Relaxed crystal structures

Cs2NiF6 (Fm-3m), relaxed in r2SCAN+U:
{"group": "Fm-3m", "cell": {"a": 8.894}, "sites": [["Ni", "4a", 0, 0, 0], ["Cs", "8c", 0.25, 0.25, 0.25], ["F", "24e", 0.2003, 0, 0]]}

Li2Ni3F8 (P63mc), relaxed in r2SCAN+U:
{"group": "P6_3mc", "cell": {"a": 5.983, "c": 9.086}, "sites": [["Li", "2b", "1/3", "2/3", 0.923], ["Li", "2b", "1/3", "2/3", 0.5437], ["Ni", "6c", 0.165, 0.835, 0.2536], ["F", "2a", 0, 0, 0.3685], ["F", "2b", "1/3", "2/3", 0.1345], ["F", "6c", 0.4871, 0.5129, 0.3777], ["F", "6c", 0.1659, 0.8341, 0.6435]]}

NaNiInF6 (P-31c), relaxed in r2SCAN+U:
{"group": "P-31c", "cell": {"a": 5.406, "c": 9.513}, "sites": [["Na", "2b", 0, 0, 0], ["In", "2c", "1/3", "2/3", 0.25], ["Ni", "2d", "2/3", "1/3", 0.25], ["F", "12i", 0.3613, 0.0104, 0.1366]]}

NaNiInF6 (P321), relaxed in r2SCAN+U:
{"group": "P321", "cell": {"a": 9.176, "c": 4.841}, "sites": [["Na", "3e", 0.361, 0, 0], ["Ni", "3f", 0.6914, 0, 0.5], ["In", "1a", 0, 0, 0], ["In", "2d", "1/3", "2/3", 0.4994], ["F", "6g", 0.1099, 0.2153, 0.7547], ["F", "6g", 0.4114, 0.525, 0.7258], ["F", "6g", 0.2156, 0.7749, 0.2801]]}

NaNiInF6 (P321), relaxed in r2SCAN+U:
{"group": "P321", "cell": {"a": 9.185, "c": 4.694}, "sites": [["Ni", "3e", 0.3539, 0, 0], ["Na", "3f", 0.6924, 0, 0.5], ["In", "1a", 0, 0, 0], ["In", "2d", "1/3", "2/3", 0.5059], ["F", "6g", 0.0889, 0.2239, 0.7744], ["F", "6g", 0.4395, 0.5537, 0.7519], ["F", "6g", 0.2458, 0.7942, 0.2546]]}

NaNiMoF6 (P-31c), relaxed in r2SCAN+U:
{"group": "P-31c", "cell": {"a": 5.392, "c": 9.454}, "sites": [["Na", "2b", 0, 0, 0], ["Mo", "2c", "1/3", "2/3", 0.25], ["Ni", "2d", "2/3", "1/3", 0.25], ["F", "12i", 0.3563, 0.008, 0.138]]}

NaNiGaF6 (P-31c), relaxed in r2SCAN+U:
{"group": "P-31c", "cell": {"a": 5.154, "c": 9.665}, "sites": [["Na", "2b", 0, 0, 0], ["Ga", "2c", "1/3", "2/3", 0.25], ["Ni", "2d", "2/3", "1/3", 0.25], ["F", "12i", 0.3537, 0.9838, 0.1417]]}

NaNiMoF6 (P42nm), relaxed in r2SCAN+U:
{"group": "P4_2nm", "cell": {"a": 4.867, "c": 9.716}, "sites": [["Na", "2a", 0, 0, 0], ["Ni", "2a", 0, 0, 0.3311], ["Mo", "2a", 0, 0, 0.6667], ["F", "4c", 0.3179, 0.3179, 0.9959], ["F", "4c", 0.2931, 0.2931, 0.3223], ["F", "4c", 0.3004, 0.3004, 0.679]]}

NaNiMoF6 (P321), relaxed in r2SCAN+U:
{"group": "P321", "cell": {"a": 9.174, "c": 4.804}, "sites": [["Na", "3e", 0.3583, 0, 0], ["Ni", "3f", 0.6906, 0, 0.5], ["Mo", "1a", 0, 0, 0], ["Mo", "2d", "1/3", "2/3", 0.5043], ["F", "6g", 0.1105, 0.2146, 0.7559], ["F", "6g", 0.4155, 0.5278, 0.724], ["F", "6g", 0.2196, 0.7793, 0.2889]]}
